Relaxed structures: Os(0001) on TaN(10−11) (ε-TaN structure)

The metal film is strained to fit the substrate, and the learned potential PET-MAD placed it. DFT then relaxed the substrate's upper half and the film's two nearest planes, with the rest of the film rigid.

The substrate's slab alone (48 N and 48 Ta atoms), relaxed in r2SCAN+rVV10:
96
Lattice="-4.528 9.3381 0 -11.8929 0 0 0 0 28.3389" pbc="T T F"
N -12.038 1.719 5.5
N -6.091 1.719 5.5
N -14.302 6.388 5.5
N -8.355 6.388 5.5
Ta -7.976 1.857 6.058
Ta -2.03 1.857 6.058
Ta -10.241 6.526 6.058
Ta -4.294 6.526 6.058
N -9.614 0.445 6.328
N -3.667 0.445 6.328
N -11.878 5.114 6.328
N -5.931 5.114 6.328
Ta -11.133 3.248 6.385
Ta -5.187 3.248 6.385
Ta -13.397 7.917 6.385
Ta -7.451 7.917 6.385
Ta -11.678 0.069 6.712
Ta -5.731 0.069 6.712
Ta -13.942 4.738 6.712
Ta -7.995 4.738 6.712
N -9.309 3.021 7.314
N -3.363 3.021 7.314
N -11.573 7.69 7.314
N -5.627 7.69 7.314
N -7.396 1.048 7.854
N -1.449 1.048 7.854
N -9.66 5.717 7.854
N -3.713 5.717 7.854
Ta -9.493 1.164 8.383
Ta -3.547 1.164 8.383
Ta -11.758 5.833 8.383
Ta -5.811 5.833 8.383
Ta -12.463 2.621 8.793
Ta -6.516 2.621 8.793
N -13.36 4.442 8.791
N -7.413 4.442 8.791
Ta -14.727 7.29 8.793
Ta -8.78 7.29 8.793
N -15.624 9.111 8.791
N -9.677 9.111 8.791
Ta -9.488 4.046 9.193
Ta -3.542 4.046 9.193
Ta -11.752 8.715 9.193
Ta -5.806 8.715 9.193
N -10.688 2.336 9.752
N -4.741 2.336 9.752
N -12.951 7.005 9.752
N -7.005 7.005 9.752
N -8.827 0.354 10.275
N -2.88 0.354 10.275
N -11.091 5.023 10.275
N -5.144 5.023 10.275
Ta -10.912 0.471 10.835
Ta -4.965 0.471 10.835
Ta -13.176 5.141 10.835
Ta -7.229 5.141 10.835
Ta -7.951 1.924 11.234
Ta -2.005 1.924 11.234
N -8.826 3.757 11.237
N -2.88 3.757 11.237
Ta -10.215 6.593 11.234
Ta -4.269 6.593 11.234
N -11.09 8.426 11.237
N -5.144 8.426 11.237
Ta -10.91 3.36 11.644
Ta -4.964 3.36 11.644
Ta -13.174 8.03 11.644
Ta -7.228 8.03 11.644
N -12.117 1.641 12.174
N -6.171 1.641 12.174
N -14.382 6.31 12.174
N -8.435 6.31 12.174
N -12.482 4.364 12.714
N -6.536 4.364 12.714
N -14.746 9.033 12.714
N -8.8 9.033 12.714
Ta -8.697 4.395 13.316
Ta -2.751 4.395 13.316
Ta -10.961 9.065 13.316
Ta -5.015 9.065 13.316
Ta -9.267 1.268 13.642
Ta -3.321 1.268 13.642
Ta -11.531 5.937 13.642
Ta -5.585 5.937 13.642
N -10.271 3.009 13.7
N -4.324 3.009 13.7
N -12.535 7.678 13.7
N -6.588 7.678 13.7
Ta -12.393 2.597 13.97
Ta -6.447 2.597 13.97
Ta -14.657 7.266 13.97
Ta -8.711 7.266 13.97
N -7.506 1.032 14.527
N -1.56 1.032 14.527
N -9.77 5.701 14.527
N -3.824 5.701 14.527

The strained film alone (68 Os atoms), relaxed in r2SCAN+rVV10:
68
Lattice="-4.528 9.3381 0 -11.8929 0 0 0 0 28.3389" pbc="T T F"
Os -11.116 0.042 16.908
Os -8.584 0.591 16.908
Os -6.052 1.141 16.908
Os -3.52 1.69 16.908
Os -12.881 2.239 16.908
Os -10.349 2.788 16.908
Os -7.817 3.338 16.908
Os -5.285 3.887 16.908
Os -2.753 4.436 16.908
Os -12.114 4.986 16.908
Os -9.582 5.535 16.908
Os -7.05 6.084 16.908
Os -4.518 6.634 16.908
Os -13.879 7.183 16.908
Os -11.347 7.732 16.908
Os -8.815 8.281 16.908
Os -6.283 8.831 16.908
Os -3.203 0.094 18.983
Os -0.671 0.643 18.983
Os -10.031 1.193 18.983
Os -7.499 1.742 18.983
Os -4.968 2.291 18.983
Os -2.436 2.841 18.983
Os -11.796 3.39 18.983
Os -9.264 3.939 18.983
Os -6.732 4.489 18.983
Os -4.201 5.038 18.983
Os -13.562 5.587 18.983
Os -11.029 6.136 18.983
Os -8.498 6.686 18.983
Os -5.966 7.235 18.983
Os -15.326 7.784 18.983
Os -12.794 8.334 18.983
Os -10.262 8.883 18.983
Os -11.115 0.052 21.125
Os -8.583 0.601 21.125
Os -6.051 1.151 21.125
Os -3.519 1.7 21.125
Os -12.88 2.249 21.125
Os -10.348 2.799 21.125
Os -7.816 3.348 21.125
Os -5.284 3.897 21.125
Os -2.752 4.447 21.125
Os -12.113 4.996 21.125
Os -9.581 5.545 21.125
Os -7.049 6.095 21.125
Os -4.517 6.644 21.125
Os -13.878 7.193 21.125
Os -11.346 7.742 21.125
Os -8.814 8.292 21.125
Os -6.282 8.841 21.125
Os -3.187 0.052 23.281
Os -0.655 0.601 23.281
Os -10.016 1.151 23.281
Os -7.484 1.7 23.281
Os -4.952 2.249 23.281
Os -2.42 2.799 23.281
Os -11.781 3.348 23.281
Os -9.249 3.897 23.281
Os -6.717 4.447 23.281
Os -4.185 4.996 23.281
Os -13.546 5.545 23.281
Os -11.014 6.095 23.281
Os -8.482 6.644 23.281
Os -5.95 7.193 23.281
Os -15.311 7.742 23.281
Os -12.779 8.292 23.281
Os -10.247 8.841 23.281
